Relaxed surfaces of CaSc2S4 (Pnma)

Miller indices refer to the conventional cell with roughly a = 11.5 Å, b = 3.7 Å, c = 13.7 Å. A slab's termination, or an adsorbate's site, needn't be the most stable one. Unless it was free, the lattice is the bulk crystal's, which may come from another functional.

A (100) slab with CO added as an adsorbate (CCa8OS32Sc16), relaxed in r2SCAN with the first 40 atoms held:
58
Lattice="7.469 0 0 0 13.489 0 0 0 26.3295" pbc="T T F"
S 2.801 4.344 6.758
S 6.535 4.344 6.758
Ca 0.934 2.349 6.865
Ca 4.668 2.349 6.865
S 2.801 0.377 7.453
S 6.535 0.377 7.453
S 0.934 7.721 7.849
S 4.668 7.721 7.849
Sc 0.934 5.317 8.308
Sc 4.668 5.317 8.308
Sc 0.934 12.221 8.271
Sc 4.668 12.221 8.271
S 2.801 10.656 8.604
S 6.535 10.656 8.604
Sc 2.801 8.202 9.444
Sc 6.535 8.202 9.444
S 0.934 2.884 9.543
S 4.668 2.884 9.543
S 2.801 5.729 10.075
S 6.535 5.729 10.075
Sc 2.801 1.359 10.225
Sc 6.535 1.359 10.225
S 0.934 13.072 10.562
S 4.668 13.072 10.562
S 0.934 9.013 11.258
S 4.668 9.013 11.258
Ca 2.801 11.18 11.818
Ca 6.535 11.18 11.818
Ca 0.934 4.436 12.012
Ca 4.668 4.436 12.012
S 2.801 2.269 12.572
S 6.535 2.269 12.572
S 2.801 6.327 13.268
S 6.535 6.327 13.268
Sc 0.934 8.104 13.604
Sc 4.668 8.104 13.604
S 0.934 12.473 13.755
S 4.668 12.473 13.755
Sc 0.934 1.458 14.385
Sc 4.668 1.458 14.385
S 2.801 9.633 14.286
S 6.535 9.631 14.289
S 0.951 3.908 15.215
S 4.651 3.907 15.215
Sc 2.801 12.061 15.52
Sc 6.535 12.063 15.522
Sc 2.801 5.493 15.558
Sc 6.535 5.456 15.609
S 2.801 0.974 15.982
S 6.535 0.981 15.986
S 0.941 7.126 16.386
S 4.661 7.126 16.386
Ca 2.801 9.1 16.963
Ca 6.536 9.096 16.961
S 0.932 11.095 17.075
S 4.67 11.095 17.075
C 6.549 4.357 17.8
O 6.562 3.748 18.745

A (100) slab with CO added as an adsorbate (CCa8OS32Sc16), relaxed in r2SCAN with the first 40 atoms held:
58
Lattice="7.469 0 0 0 13.489 0 0 0 26.3295" pbc="T T F"
S 2.801 4.344 6.758
S 6.535 4.344 6.758
Ca 0.934 2.349 6.865
Ca 4.668 2.349 6.865
S 2.801 0.377 7.453
S 6.535 0.377 7.453
S 0.934 7.721 7.849
S 4.668 7.721 7.849
Sc 0.934 5.317 8.308
Sc 4.668 5.317 8.308
Sc 0.934 12.221 8.271
Sc 4.668 12.221 8.271
S 2.801 10.656 8.604
S 6.535 10.656 8.604
Sc 2.801 8.202 9.444
Sc 6.535 8.202 9.444
S 0.934 2.884 9.543
S 4.668 2.884 9.543
S 2.801 5.729 10.075
S 6.535 5.729 10.075
Sc 2.801 1.359 10.225
Sc 6.535 1.359 10.225
S 0.934 13.072 10.562
S 4.668 13.072 10.562
S 0.934 9.013 11.258
S 4.668 9.013 11.258
Ca 2.801 11.18 11.818
Ca 6.535 11.18 11.818
Ca 0.934 4.436 12.012
Ca 4.668 4.436 12.012
S 2.801 2.269 12.572
S 6.535 2.269 12.572
S 2.801 6.327 13.268
S 6.535 6.327 13.268
Sc 0.934 8.104 13.604
Sc 4.668 8.104 13.604
S 0.934 12.473 13.755
S 4.668 12.473 13.755
Sc 0.934 1.458 14.385
Sc 4.668 1.458 14.385
S 2.801 9.625 14.293
S 6.535 9.632 14.286
S 0.935 3.909 15.227
S 4.667 3.909 15.227
Sc 2.801 12.052 15.522
Sc 6.536 12.068 15.514
Sc 2.801 5.476 15.559
Sc 6.535 5.474 15.558
S 2.801 0.969 15.98
S 6.535 0.978 15.981
S 0.931 7.119 16.373
S 4.671 7.119 16.373
Ca 2.801 9.08 17.008
Ca 6.536 9.092 16.955
S 0.929 11.099 17.075
S 4.674 11.1 17.075
C 2.816 9.982 19.553
O 2.824 10.621 20.478
